Relaxed structures from a DFT study of these cases:
- an O vacancy near the interface of amorphous SiO2 on amorphous InGaZnO4
- an O vacancy with added 2 F near the interface of amorphous SiO2 on amorphous InGaZnO4

They can include metastable forms and reference structures, such as a clean host or a free molecule. Learned potentials proposed many of the starting structures, and made any amorphous part.

A periodic cell (F2Ga20In20O149Si35Zn20), relaxed in r2SCAN:
246
Lattice="11 0 0 0 11 0 0 0 26.3236" pbc="T T T"
Si 9.334 10.076 0.116
O 4.774 10.296 0.098
O 7.642 9.97 0.193
O 6.743 1.887 0.418
O 9.786 0.547 0.453
O 1.558 7.478 0.54
Zn 8.861 2.146 0.615
O 4.661 3.748 0.579
Zn 0.474 5.773 0.592
O 2.159 2.525 0.74
Ga 6.308 0.154 0.77
O 2.125 10.453 0.828
In 5.432 5.795 0.934
O 9.571 6.006 1
O 6.684 7.452 1.149
O 10.02 9.028 1.177
In 8.674 7.547 1.932
Ga 0.903 8.711 1.94
Zn 3.009 3.9 1.981
In 1.91 1.016 2.211
O 9.076 3.208 2.207
O 1.073 4.748 2.222
O 6.084 10.794 2.537
O 4.321 5.414 2.68
Zn 4.621 9.397 2.706
Ga 10.719 3.605 2.884
O 2.692 8.464 2.856
O 10.909 7.506 3.136
O 0.743 10.27 3.147
O 6.027 2.851 3.162
O 3.524 10.938 3.342
O 0.487 2.022 3.384
O 3.173 2.556 3.438
Zn 7.878 2.449 3.477
Zn 3.682 7.003 3.734
O 8.151 8.511 3.678
Ga 5.572 4.515 3.789
O 7.032 5.635 3.91
Zn 0.763 5.942 3.943
In 5.041 1.23 4.018
Zn 7.395 10.252 3.954
O 5.159 8.236 4.244
Ga 2.249 9.856 4.176
O 8.583 0.798 4.272
O 10.382 4.503 4.524
In 10.678 0.578 4.698
O 2.425 6.161 4.93
Zn 6.835 7.387 4.904
In 9.894 8.246 4.87
Ga 2.578 2.253 5.165
O 6.162 10.963 5.34
O 1.806 0.595 5.408
In 8.422 4.905 5.351
O 4.776 4.623 5.452
O 7.294 3.153 5.561
O 2.752 9.02 5.71
O 10.874 9.789 5.802
O 4.274 1.942 5.93
O 8.613 6.884 5.905
Zn 5.021 9.305 5.968
O 0.191 6.994 6.082
F 8.281 9.57 6.142
O 10.093 1.801 6.34
O 1.869 3.583 6.269
Ga 3.162 5.004 6.299
In 7.909 1.248 6.353
Zn 10.879 3.606 6.351
Ga 1.91 7.534 6.438
Ga 5.635 3.539 6.736
O 6.203 7.926 6.934
In 2.09 10.529 7.247
O 9.46 4.707 7.289
O 3.002 6.428 7.437
Ga 9.987 6.553 7.464
O 6.16 1.9 7.618
O 4.282 10.168 7.582
Ga 4.565 0.991 7.67
O 6.602 4.915 7.678
Zn 10.541 9.442 7.71
Ga 7.589 8.808 7.787
O 4.003 3.957 7.909
O 1.493 8.636 8.104
F 7.711 10.833 8.073
O 2.81 1.29 8.244
O 9.268 8.137 8.269
Zn 10.39 1.617 8.366
Zn 5.671 6.628 8.373
O 8.536 2.213 8.459
Ga 2.429 3.059 8.481
O 0.388 10.994 8.484
Ga 7.968 4.007 8.599
O 0.584 3.241 8.757
O 0.336 6.152 8.765
Ga 6.916 1.398 9.399
In 2.252 6.989 9.376
O 4.333 7.642 9.483
O 6.899 8.926 9.546
O 5.114 0.681 9.688
Ga 10.768 4.663 9.656
In 4.838 9.595 9.737
Zn 4.901 4.133 9.847
O 6.666 3.254 9.925
O 8.932 4.925 9.908
Zn 1.001 9.757 10.088
O 3.194 3.059 10.267
O 6.21 6.018 10.428
O 3.414 5.598 10.575
O 2.894 10.13 10.741
O 10.307 10.342 10.828
O 7.711 0.659 10.913
In 8.382 9.554 10.867
In 3.207 1.14 10.962
O 1.385 8.035 11.077
Ga 7.894 5.841 11.198
O 0.525 4.982 11.316
Ga 4.729 6.726 11.316
O 9.77 2.551 11.388
Zn 2.359 4.275 11.526
O 8.941 7.296 11.633
Ga 10.561 0.921 11.787
In 7.73 2.675 11.795
O 1.283 1.583 11.917
O 4.766 8.491 12.036
O 5.701 2.507 12.347
In 0.142 6.914 12.33
Zn 10.558 3.857 12.61
O 7.603 4.656 12.583
In 2.709 8.937 12.738
O 7.563 9.444 12.787
O 3.605 1.103 13.055
O 4.549 5.709 13.07
O 9.926 0.072 13.369
O 2.179 6.871 13.384
Si 5.11 1.531 13.538
O 2.428 4.168 13.457
Zn 8.502 7.881 13.542
Ga 5.761 9.193 13.523
O 5.932 0.125 13.638
Zn 7.907 0.22 13.556
O 10.231 5.518 13.639
O 10.391 8.404 13.651
O 1.361 10.169 13.741
In 5.95 4.218 13.893
Si 3.098 5.619 13.893
In 1.883 2.013 13.956
O 8.204 2.1 13.969
O 10.843 2.678 14.116
Si 10.819 9.898 14.111
O 6.642 7.756 14.402
O 4.079 9.215 14.505
O 5.106 2.526 14.785
Si 9.446 2.537 14.945
Si 9.749 5.449 15.183
O 8.648 6.646 15.411
O 9.072 4.02 15.503
O 6.345 5.3 15.533
O 3.405 5.645 15.482
Si 6.994 6.73 15.625
O 10.339 10.026 15.668
O 2.111 2.024 15.935
O 0.024 5.666 16.135
Si 4.049 9.697 16.073
O 9.694 1.541 16.188
O 5.372 10.601 16.273
O 2.732 10.523 16.486
O 7.885 10.742 16.509
Si 9.486 0 16.636
Si 3.584 5.115 17.01
O 6.641 7.404 17.048
Si 2.468 1.016 17.111
O 4.401 3.747 17.06
O 4.209 8.464 17.093
Si 6.5 0.184 17.252
O 6.316 1.787 17.395
O 2.087 4.935 17.628
Si 0.57 5.494 17.634
Si 4.963 2.528 17.93
Si 5.246 7.504 17.874
O 3.786 1.42 17.985
O 4.436 6.116 17.966
O 1.267 0.966 18.192
O 9.948 10.753 18.156
O 0.554 6.983 18.283
O 10.588 4.529 18.495
O 6.425 10.544 18.741
Si 10.93 0.707 19.028
O 10.072 2.055 19.294
O 5.716 8.078 19.325
O 5.346 3.084 19.414
O 2.586 8.091 19.611
Si 1.137 7.37 19.725
Si 10.344 3.563 19.769
Si 5.841 9.603 19.908
O 4.315 9.957 20.343
O 0.305 0.021 20.433
O 3.123 4.014 20.442
O 0.145 8.389 20.497
O 1.321 6.02 20.582
O 0.659 3.503 20.697
Si 4.705 3.844 20.669
O 9.117 4.102 20.706
O 5.275 5.353 20.869
Si 3.315 8.808 20.875
Si 1.774 4.57 21.105
Si 0.598 9.718 21.324
O 6.701 9.758 21.262
O 2.161 9.551 21.729
O 4.049 7.645 21.751
O 4.965 3.004 22.027
Si 5.023 6.397 22.077
Si 8.827 3.949 22.291
O 6.488 6.953 22.429
O 7.544 3.014 22.546
O 1.931 4.716 22.702
O 10.803 9.838 22.703
Si 6.73 10.348 22.79
O 6.055 0.818 22.874
O 8.906 8.03 22.856
Si 6.105 2.416 23.002
O 10.165 3.407 23.017
O 8.545 5.394 23.036
O 8.31 10.592 23.111
Si 7.86 6.871 23.233
O 4.387 5.556 23.34
Si 9.426 9.474 23.416
Si 2.933 5.062 23.907
O 6.069 9.352 23.856
O 5.779 2.87 24.528
Si 10.588 3.423 24.586
O 2.38 6.351 24.739
O 0.761 2.338 24.823
O 2.983 3.701 24.802
O 7.587 6.914 24.841
O 9.705 9.426 24.999
O 2.853 9.088 25.105
O 3.027 0.93 25.15
O 10.928 4.916 25.176
O 9.157 3.157 25.343
Si 2.266 2.371 25.445
In 8.723 5.258 25.637
Si 2.765 7.575 25.735
In 6.205 8.451 25.661
Si 3.177 10.48 25.922
Si 5.962 3.201 26.1
O 4.318 7.28 26.219
O 6.898 4.537 26.318

A periodic cell (F2Ga20In20O149Si35Zn20), relaxed in r2SCAN:
246
Lattice="11 0 0 0 11 0 0 0 26.3236" pbc="T T T"
Si 9.313 10.063 0.12
O 7.621 9.946 0.169
O 4.721 10.26 0.168
O 6.727 1.867 0.392
O 9.747 0.529 0.502
O 1.525 7.445 0.53
O 4.649 3.717 0.577
Zn 0.454 5.744 0.608
Zn 8.825 2.135 0.659
Ga 6.296 0.137 0.753
O 2.141 2.514 0.754
O 2.028 10.425 0.81
In 5.41 5.767 0.922
O 9.549 5.971 1.026
O 6.669 7.421 1.152
O 9.995 8.999 1.171
Ga 0.854 8.695 1.93
Zn 2.982 3.873 2.003
In 8.657 7.523 1.957
In 1.841 0.994 2.197
O 9.031 3.166 2.27
O 1.045 4.734 2.251
O 6.115 10.813 2.523
Zn 4.653 9.399 2.649
O 4.295 5.373 2.667
O 2.603 8.43 2.831
Ga 10.675 3.61 2.915
O 10.846 7.493 3.147
O 6.026 2.839 3.187
O 0.693 10.253 3.181
O 3.487 10.912 3.23
O 0.452 2.018 3.386
O 3.154 2.53 3.466
Zn 7.863 2.432 3.589
Zn 3.611 6.971 3.664
O 8.127 8.531 3.684
Ga 5.57 4.511 3.773
O 7.045 5.619 3.893
In 4.991 1.208 3.958
Zn 0.726 5.948 3.968
Zn 7.332 10.258 4.046
O 5.095 8.173 4.119
Ga 2.256 9.832 4.125
O 8.547 0.783 4.441
O 10.344 4.519 4.552
In 10.689 0.585 4.719
Zn 6.773 7.384 4.804
O 2.409 6.149 4.939
In 9.871 8.259 4.884
Ga 2.594 2.234 5.204
O 5.913 10.839 5.255
O 1.841 0.562 5.398
O 4.803 4.625 5.444
In 8.39 4.958 5.411
O 7.333 3.146 5.6
O 2.736 9.008 5.677
O 4.332 1.986 5.944
O 8.566 6.952 5.947
Zn 4.918 9.248 5.901
O 10.735 9.828 5.872
O 0.208 7 6.073
F 8.013 9.55 6.189
O 1.891 3.589 6.275
Ga 3.18 4.985 6.258
O 10.234 1.839 6.392
Zn 10.902 3.664 6.375
In 8.112 1.34 6.51
Ga 1.935 7.527 6.462
Ga 5.641 3.466 6.704
O 6.062 7.791 6.806
O 9.48 4.768 7.304
In 2.05 10.491 7.253
O 3.155 6.432 7.412
Ga 10.071 6.579 7.501
Ga 4.577 0.928 7.614
O 6.244 1.734 7.612
O 6.568 4.893 7.635
O 4.243 10.118 7.588
Ga 7.537 8.499 7.671
Zn 10.273 9.66 7.762
O 4.04 3.949 7.914
Zn 5.259 6.519 8.071
O 1.543 8.583 8.096
F 8.618 10.882 8.087
O 2.828 1.291 8.167
O 9.254 8.082 8.29
Zn 10.425 1.637 8.454
O 8.564 2.333 8.486
Ga 2.466 3.044 8.492
O 0.443 10.993 8.539
Ga 7.949 4.092 8.617
O 0.622 3.242 8.785
O 0.423 6.104 8.753
O 6.899 9.148 9.306
Ga 6.843 1.481 9.442
In 2.268 7.003 9.401
O 4.354 7.622 9.486
O 5.077 0.695 9.696
Ga 10.785 4.652 9.676
In 4.812 9.593 9.685
O 6.648 3.303 9.931
Zn 4.901 4.188 9.875
O 8.953 4.947 9.929
Zn 0.999 9.746 10.084
O 3.209 3.049 10.274
O 6.233 6.003 10.506
O 3.428 5.596 10.578
In 8.362 9.634 10.714
O 2.898 10.124 10.744
O 10.304 10.352 10.834
O 7.705 0.713 10.873
In 3.235 1.13 10.985
O 1.38 8.039 11.085
Ga 7.912 5.851 11.234
O 0.538 4.985 11.33
Ga 4.758 6.728 11.322
O 9.806 2.55 11.393
Zn 2.367 4.268 11.525
O 8.979 7.299 11.613
Ga 10.591 0.917 11.807
In 7.769 2.703 11.807
O 1.311 1.573 11.937
O 4.766 8.493 12.029
O 5.736 2.503 12.345
In 0.138 6.916 12.341
Zn 10.583 3.86 12.634
O 7.651 4.655 12.621
O 7.533 9.466 12.633
In 2.715 8.931 12.738
O 3.639 1.11 13.075
O 4.551 5.713 13.08
O 9.937 0.064 13.378
O 2.18 6.87 13.386
Zn 7.929 0.206 13.488
Si 5.148 1.541 13.547
O 2.434 4.167 13.456
Zn 8.505 7.956 13.46
Ga 5.77 9.212 13.494
O 5.965 0.13 13.661
O 10.244 5.517 13.654
O 10.389 8.403 13.668
O 1.369 10.159 13.748
In 5.971 4.241 13.897
Si 3.1 5.619 13.898
In 1.907 2.021 13.968
O 8.225 2.082 13.953
O 10.857 2.664 14.127
Si 10.83 9.893 14.126
O 6.729 7.837 14.396
O 4.098 9.218 14.5
O 5.148 2.544 14.788
Si 9.451 2.527 14.945
Si 9.752 5.445 15.195
O 9.066 4.011 15.492
O 6.328 5.377 15.506
O 3.394 5.641 15.488
O 8.672 6.644 15.454
Si 7.029 6.781 15.621
O 10.35 10.027 15.681
O 2.135 2.046 15.944
O 0.038 5.629 16.143
Si 4.056 9.701 16.069
O 9.687 1.535 16.195
O 5.38 10.598 16.285
O 2.742 10.538 16.471
O 7.892 10.724 16.544
Si 9.491 10.994 16.649
Si 3.593 5.114 17.013
O 6.641 7.455 17.035
Si 2.482 1.025 17.112
O 4.42 3.748 17.056
O 4.191 8.466 17.091
Si 6.505 0.177 17.27
O 6.327 1.783 17.401
O 2.103 4.93 17.646
Si 0.58 5.474 17.643
Si 4.976 2.53 17.93
Si 5.246 7.515 17.864
O 3.798 1.423 17.99
O 4.455 6.117 17.956
O 1.275 0.976 18.186
O 9.968 10.743 18.164
O 0.55 6.965 18.29
O 10.602 4.508 18.508
O 6.409 10.552 18.765
Si 10.948 0.7 19.031
O 10.076 2.037 19.307
O 5.706 8.077 19.323
O 5.355 3.09 19.412
O 2.578 8.066 19.628
Si 1.123 7.355 19.734
Si 10.351 3.545 19.782
Si 5.825 9.595 19.92
O 0.342 0.013 20.43
O 3.126 4.034 20.426
O 4.298 9.939 20.361
O 0.133 8.383 20.497
O 1.292 6.007 20.601
O 0.667 3.48 20.709
Si 4.705 3.844 20.664
O 9.124 4.086 20.718
O 5.29 5.344 20.884
Si 3.307 8.784 20.892
Si 1.773 4.56 21.106
Si 0.595 9.706 21.326
O 6.682 9.734 21.279
O 4.047 7.624 21.767
O 2.15 9.516 21.752
O 4.946 2.989 22.016
Si 5.026 6.381 22.095
Si 8.82 3.931 22.299
O 7.527 3.006 22.543
O 6.486 6.948 22.453
O 1.94 4.689 22.702
O 10.78 9.85 22.691
Si 6.704 10.332 22.803
O 6.037 0.806 22.867
O 8.908 8.019 22.871
Si 6.087 2.404 22.992
O 10.145 3.376 23.04
O 8.543 5.38 23.042
O 8.282 10.574 23.131
Si 7.865 6.857 23.244
O 4.391 5.534 23.354
Si 9.416 9.472 23.422
Si 2.933 5.037 23.912
O 6.027 9.354 23.878
O 5.753 2.858 24.514
Si 10.573 3.396 24.608
O 2.371 6.327 24.732
O 0.75 2.313 24.839
O 2.972 3.678 24.811
O 7.594 6.903 24.852
O 9.717 9.442 25.001
O 2.832 9.063 25.116
O 3.016 0.908 25.18
O 10.914 4.893 25.188
O 9.15 3.131 25.379
Si 2.255 2.352 25.459
In 8.713 5.238 25.65
Si 2.74 7.547 25.737
In 6.192 8.419 25.664
Si 3.133 10.45 25.946
Si 5.944 3.181 26.086
O 4.294 7.256 26.227
O 6.877 4.519 26.299

A periodic cell (F2Ga20In20O149Si35Zn20, charge +2), relaxed in r2SCAN:
246
Lattice="11 0 0 0 11 0 0 0 26.3236" pbc="T T T"
O 6.898 4.524 0.001
Si 9.324 10.085 0.111
O 7.633 9.966 0.19
O 4.717 10.262 0.22
O 6.73 1.881 0.429
O 9.761 0.547 0.525
Zn 8.837 2.15 0.635
O 4.659 3.746 0.598
Zn 0.475 5.768 0.576
O 1.567 7.457 0.55
Ga 6.297 0.145 0.768
O 2.15 2.506 0.756
O 2.046 10.4 0.842
In 5.44 5.791 0.926
O 9.569 5.985 1.016
O 6.681 7.459 1.169
O 10.021 9.027 1.16
In 8.676 7.551 1.921
Ga 0.923 8.748 1.893
Zn 3.032 3.888 1.964
In 1.889 1.01 2.211
O 9.089 3.192 2.239
O 1.087 4.745 2.22
Zn 4.609 9.419 2.626
O 6.098 10.819 2.552
O 4.335 5.429 2.687
O 2.708 8.478 2.85
Ga 10.735 3.615 2.895
O 10.937 7.53 3.126
O 6.05 2.873 3.188
O 0.741 10.281 3.172
O 3.517 10.952 3.329
O 0.513 2.045 3.431
O 3.198 2.571 3.45
Zn 7.889 2.46 3.516
Zn 3.704 7.02 3.714
O 8.172 8.525 3.689
Ga 5.581 4.539 3.791
O 7.045 5.657 3.935
Zn 0.805 5.959 3.879
Zn 7.397 10.26 3.944
In 5.038 1.245 3.996
O 5.172 8.275 4.226
Ga 2.263 9.85 4.165
O 8.589 0.801 4.306
O 10.398 4.53 4.533
In 10.694 0.583 4.709
O 2.436 6.186 4.928
Zn 6.843 7.412 4.888
In 9.928 8.248 4.852
Ga 2.588 2.265 5.163
O 6.168 10.977 5.339
O 1.819 0.61 5.436
In 8.439 4.931 5.36
O 4.794 4.639 5.46
O 7.326 3.163 5.589
O 2.765 9.036 5.718
O 10.878 9.798 5.811
O 4.292 1.949 5.942
O 8.624 6.92 5.933
Zn 5.017 9.317 5.946
O 0.197 7.023 6.111
F 8.286 9.634 6.196
O 1.891 3.587 6.294
Zn 10.897 3.636 6.329
Ga 3.176 5.019 6.289
In 7.903 1.234 6.369
O 10.097 1.818 6.359
Ga 1.926 7.536 6.417
Ga 5.652 3.542 6.73
O 6.205 7.932 6.91
O 9.472 4.722 7.305
In 2.122 10.541 7.252
O 3.009 6.44 7.434
Ga 9.993 6.579 7.483
O 6.186 1.912 7.641
O 4.319 10.176 7.578
Ga 4.599 0.999 7.659
O 6.606 4.914 7.702
Zn 10.542 9.467 7.697
Ga 7.591 8.8 7.781
O 4.028 3.975 7.913
O 1.504 8.672 8.136
F 7.705 10.858 8.151
O 2.854 1.289 8.3
Zn 10.419 1.649 8.347
Zn 5.643 6.621 8.333
O 9.276 8.168 8.31
O 0.403 0.026 8.484
O 8.571 2.216 8.499
Ga 2.456 3.076 8.469
Ga 7.989 4.01 8.593
O 0.612 3.25 8.77
O 0.329 6.172 8.79
Ga 6.953 1.371 9.433
In 2.249 6.995 9.367
O 4.343 7.631 9.47
O 6.904 8.892 9.541
O 5.169 0.654 9.722
Ga 10.772 4.666 9.658
In 4.854 9.578 9.741
Zn 4.941 4.148 9.821
O 6.697 3.227 9.947
O 8.932 4.918 9.928
Zn 1.025 9.728 10.046
O 3.241 3.079 10.264
O 6.177 5.972 10.433
O 3.375 5.626 10.576
O 2.898 10.119 10.714
In 8.445 9.42 10.827
O 10.32 10.324 10.755
In 3.212 1.133 10.886
O 7.779 0.658 10.998
O 1.38 8.049 11.088
Ga 7.874 5.855 11.181
O 0.532 4.975 11.319
Ga 4.709 6.72 11.315
O 9.816 2.566 11.369
Zn 2.377 4.268 11.515
O 8.924 7.308 11.623
Ga 10.574 0.907 11.72
In 7.786 2.755 11.789
O 1.295 1.561 11.869
O 4.759 8.484 12.034
In 0.174 6.896 12.348
O 5.75 2.519 12.372
Zn 10.633 3.841 12.628
O 7.603 4.702 12.598
In 2.702 8.951 12.738
O 7.558 9.416 12.748
O 3.628 1.082 12.992
O 4.525 5.693 13.059
O 9.904 0.051 13.28
Zn 7.905 0.236 13.337
O 2.397 4.154 13.444
O 2.172 6.87 13.388
Si 5.116 1.502 13.507
Ga 5.742 9.178 13.53
O 5.953 0.108 13.615
O 10.246 5.501 13.633
Zn 8.502 7.873 13.566
O 10.385 8.407 13.615
O 1.335 10.207 13.721
In 1.882 1.945 13.913
O 8.202 2.07 13.919
In 5.939 4.25 13.875
Si 3.074 5.601 13.895
O 10.84 2.627 14.103
Si 10.792 9.906 14.083
O 6.646 7.75 14.387
O 4.064 9.228 14.498
O 5.093 2.529 14.738
Si 9.43 2.505 14.924
Si 9.744 5.425 15.175
O 9.042 3.996 15.443
O 8.641 6.633 15.374
O 6.337 5.297 15.526
O 3.401 5.62 15.474
Si 6.99 6.726 15.629
O 10.28 10.033 15.619
O 2.204 2.013 15.875
O 10.999 5.622 16.146
Si 4.035 9.691 16.084
O 9.653 1.524 16.172
O 5.352 10.605 16.265
O 2.712 10.511 16.492
O 7.858 10.712 16.554
Si 9.452 10.983 16.637
O 4.41 3.731 17.04
Si 3.573 5.095 17.009
O 6.63 7.398 17.041
Si 2.472 1.016 17.099
O 4.2 8.445 17.078
Si 6.472 0.172 17.274
O 6.297 1.78 17.39
O 2.076 4.902 17.614
Si 0.556 5.457 17.649
Si 4.957 2.527 17.947
Si 5.233 7.491 17.88
O 3.773 1.42 17.987
O 4.43 6.099 17.954
O 1.223 1.043 18.112
O 9.972 10.732 18.133
O 0.538 6.944 18.29
O 10.583 4.48 18.5
O 6.362 10.546 18.762
Si 10.935 0.704 19.006
O 10.046 2.021 19.315
O 5.699 8.068 19.324
O 5.328 3.089 19.421
O 2.56 8.033 19.639
Si 1.096 7.34 19.744
Si 10.335 3.53 19.789
Si 5.795 9.589 19.928
O 0.395 0.002 20.371
O 3.114 4.058 20.434
O 4.263 9.921 20.351
O 0.107 8.382 20.486
O 1.242 5.993 20.616
O 0.659 3.46 20.706
Si 4.69 3.855 20.679
O 9.113 4.086 20.722
O 5.295 5.347 20.889
Si 3.283 8.763 20.901
Si 1.751 4.553 21.119
Si 0.584 9.707 21.305
O 6.648 9.741 21.285
O 4.041 7.618 21.776
O 2.126 9.489 21.763
O 4.93 3.005 22.033
Si 5.025 6.38 22.103
Si 8.811 3.937 22.303
O 6.481 6.954 22.472
O 7.514 3.02 22.559
O 10.743 9.9 22.648
O 1.926 4.679 22.717
Si 6.675 10.347 22.807
O 6.011 0.821 22.875
O 8.905 8.035 22.878
Si 6.074 2.417 23.004
O 10.142 3.377 23.033
O 8.548 5.386 23.06
O 8.251 10.587 23.137
Si 7.868 6.867 23.247
O 4.387 5.529 23.36
Si 9.402 9.5 23.405
Si 2.934 5.024 23.915
O 5.998 9.377 23.893
O 5.755 2.862 24.538
Si 10.581 3.394 24.593
O 0.75 2.309 24.842
O 2.98 3.664 24.817
O 2.376 6.306 24.762
O 7.605 6.917 24.863
O 9.723 9.486 24.986
O 2.847 9.059 25.122
O 3.011 0.891 25.197
O 10.915 4.893 25.182
O 9.156 3.137 25.371
Si 2.256 2.342 25.457
In 8.723 5.248 25.633
Si 2.768 7.541 25.736
In 6.206 8.428 25.656
Si 3.14 10.439 25.957
Si 5.951 3.194 26.102
O 4.324 7.261 26.218

A periodic cell (F2Ga20In20O149Si35Zn20), relaxed in r2SCAN:
246
Lattice="11 0 0 0 11 0 0 0 26.3236" pbc="T T T"
Si 9.338 10.076 0.108
O 4.778 10.295 0.092
O 7.646 9.97 0.186
O 9.79 0.546 0.446
O 6.747 1.886 0.41
O 1.562 7.478 0.533
Zn 8.864 2.145 0.607
O 4.665 3.747 0.571
Zn 0.478 5.773 0.584
O 2.163 2.525 0.733
Ga 6.311 0.153 0.762
O 2.128 10.453 0.821
In 5.435 5.794 0.926
O 9.575 6.005 0.992
O 6.688 7.451 1.141
O 10.024 9.028 1.169
In 8.678 7.546 1.925
Ga 0.907 8.71 1.933
Zn 3.013 3.9 1.974
In 1.913 1.016 2.204
O 9.079 3.207 2.199
O 1.077 4.748 2.215
O 6.088 10.794 2.529
O 4.324 5.413 2.673
Zn 4.625 9.396 2.698
O 2.696 8.464 2.848
Ga 10.723 3.605 2.876
O 10.912 7.506 3.129
O 0.747 10.27 3.14
O 6.03 2.851 3.155
O 3.527 10.938 3.334
O 0.49 2.022 3.377
O 3.177 2.556 3.431
Zn 7.881 2.449 3.47
Zn 3.686 7.002 3.727
O 8.155 8.51 3.67
Ga 5.575 4.515 3.782
O 7.035 5.635 3.902
Zn 0.767 5.942 3.936
Zn 7.398 10.251 3.946
In 5.044 1.23 4.011
O 5.162 8.236 4.236
Ga 2.253 9.855 4.167
O 8.587 0.797 4.264
O 10.385 4.503 4.516
In 10.682 0.578 4.69
O 2.429 6.161 4.923
Zn 6.839 7.387 4.896
In 9.897 8.246 4.862
Ga 2.581 2.253 5.158
In 8.425 4.905 5.343
O 6.165 10.962 5.333
O 1.81 0.595 5.401
O 4.779 4.622 5.444
O 7.298 3.153 5.553
O 2.755 9.02 5.702
O 10.877 9.789 5.795
O 4.278 1.942 5.923
O 8.616 6.884 5.897
Zn 5.024 9.304 5.96
O 0.195 6.994 6.074
F 8.284 9.568 6.135
In 7.913 1.247 6.346
O 10.096 1.801 6.333
O 1.873 3.583 6.263
Zn 10.882 3.605 6.343
Ga 3.166 5.004 6.292
Ga 1.913 7.533 6.431
Ga 5.638 3.538 6.728
O 6.206 7.926 6.927
In 2.093 10.528 7.239
O 9.464 4.707 7.282
O 3.006 6.428 7.43
Ga 9.991 6.553 7.456
O 6.163 1.899 7.61
O 4.286 10.168 7.575
Ga 4.568 0.991 7.662
O 6.605 4.915 7.67
Zn 10.544 9.442 7.703
Ga 7.592 8.807 7.78
O 4.006 3.957 7.902
O 1.496 8.636 8.096
F 7.717 10.832 8.065
O 2.813 1.29 8.237
O 9.271 8.136 8.262
Zn 10.393 1.617 8.358
Zn 5.674 6.628 8.366
O 8.54 2.214 8.452
Ga 2.432 3.059 8.473
O 0.391 10.994 8.477
Ga 7.971 4.007 8.591
O 0.588 3.24 8.751
O 0.34 6.152 8.757
Ga 6.92 1.398 9.391
In 2.255 6.989 9.368
O 4.336 7.642 9.476
O 6.902 8.927 9.538
Ga 10.771 4.663 9.649
O 5.117 0.681 9.681
In 4.84 9.595 9.728
Zn 4.904 4.132 9.839
O 6.669 3.254 9.918
O 8.935 4.925 9.901
Zn 1.004 9.758 10.081
O 3.197 3.06 10.259
O 6.213 6.018 10.42
O 3.417 5.598 10.567
O 2.897 10.13 10.734
O 10.31 10.342 10.821
O 7.714 0.66 10.905
In 8.385 9.555 10.86
In 3.209 1.14 10.954
O 1.388 8.035 11.069
Ga 7.897 5.841 11.19
O 0.528 4.983 11.309
Ga 4.732 6.726 11.308
O 9.773 2.552 11.381
Zn 2.362 4.275 11.518
O 8.944 7.296 11.625
Ga 10.564 0.922 11.78
In 7.733 2.675 11.787
O 1.286 1.582 11.91
O 4.769 8.491 12.029
O 5.704 2.508 12.34
In 0.145 6.914 12.323
Zn 10.561 3.857 12.603
O 7.606 4.657 12.575
In 2.712 8.938 12.73
O 7.567 9.444 12.779
O 3.608 1.103 13.046
O 4.552 5.709 13.063
O 9.929 0.072 13.362
O 2.431 4.168 13.449
O 2.182 6.871 13.377
Zn 7.91 0.22 13.55
Si 5.113 1.531 13.53
Zn 8.505 7.881 13.534
Ga 5.765 9.193 13.515
O 5.935 0.125 13.63
O 10.235 5.518 13.632
O 10.394 8.404 13.644
O 1.364 10.169 13.733
In 1.886 2.013 13.948
In 5.953 4.219 13.885
Si 3.101 5.619 13.886
O 8.207 2.1 13.961
O 10.847 2.678 14.109
Si 10.822 9.898 14.104
O 6.645 7.755 14.395
O 4.082 9.215 14.498
O 5.109 2.526 14.777
Si 9.45 2.537 14.937
Si 9.752 5.449 15.176
O 8.651 6.646 15.404
O 9.075 4.02 15.495
O 6.349 5.3 15.525
O 3.409 5.645 15.475
Si 6.997 6.73 15.618
O 10.342 10.026 15.662
O 2.115 2.024 15.927
O 0.027 5.666 16.128
Si 4.052 9.697 16.066
O 9.697 1.541 16.181
O 5.376 10.601 16.265
O 2.736 10.524 16.479
O 7.888 10.742 16.501
Si 9.49 0 16.629
Si 3.587 5.115 17.002
O 6.644 7.404 17.041
Si 2.471 1.016 17.104
O 4.405 3.747 17.053
O 4.212 8.464 17.085
Si 6.503 0.184 17.245
O 6.319 1.786 17.387
O 2.09 4.935 17.621
Si 0.574 5.494 17.627
Si 4.967 2.529 17.923
Si 5.249 7.504 17.867
O 3.789 1.421 17.977
O 4.44 6.116 17.958
O 9.952 10.754 18.149
O 1.27 0.966 18.184
O 0.558 6.982 18.276
O 10.592 4.529 18.488
O 6.428 10.544 18.734
Si 10.934 0.707 19.021
O 10.075 2.054 19.287
O 5.719 8.078 19.318
O 5.35 3.084 19.406
O 2.59 8.091 19.604
Si 1.141 7.37 19.718
Si 10.348 3.563 19.762
Si 5.844 9.603 19.901
O 4.318 9.956 20.336
O 0.31 0.021 20.426
O 3.127 4.014 20.434
O 0.149 8.389 20.49
O 1.325 6.02 20.576
O 0.663 3.503 20.69
Si 4.709 3.844 20.661
O 9.121 4.102 20.699
O 5.279 5.353 20.861
Si 3.319 8.808 20.869
Si 1.778 4.57 21.098
Si 0.602 9.717 21.317
O 6.704 9.758 21.255
O 4.053 7.645 21.745
O 2.165 9.55 21.722
O 4.97 3.004 22.019
Si 5.027 6.396 22.071
Si 8.831 3.949 22.284
O 6.492 6.953 22.422
O 7.548 3.013 22.539
O 1.935 4.715 22.695
O 10.806 9.838 22.696
O 8.91 8.029 22.849
Si 6.734 10.348 22.783
O 6.059 0.817 22.868
Si 6.109 2.416 22.995
O 10.168 3.406 23.01
O 8.549 5.394 23.029
O 8.313 10.591 23.104
Si 7.864 6.87 23.226
O 4.391 5.556 23.333
Si 9.43 9.474 23.409
O 6.073 9.351 23.849
Si 2.937 5.062 23.9
O 5.784 2.87 24.52
Si 10.593 3.423 24.579
O 2.384 6.351 24.731
O 0.766 2.337 24.816
O 2.987 3.701 24.796
O 7.592 6.914 24.834
O 9.709 9.426 24.992
O 3.031 0.93 25.143
O 2.857 9.088 25.098
O 10.932 4.916 25.168
O 9.162 3.156 25.336
Si 2.27 2.371 25.438
In 8.727 5.257 25.629
Si 2.768 7.575 25.727
In 6.208 8.45 25.654
Si 3.181 10.48 25.915
Si 5.966 3.2 26.093
O 4.321 7.279 26.212
O 6.902 4.536 26.311
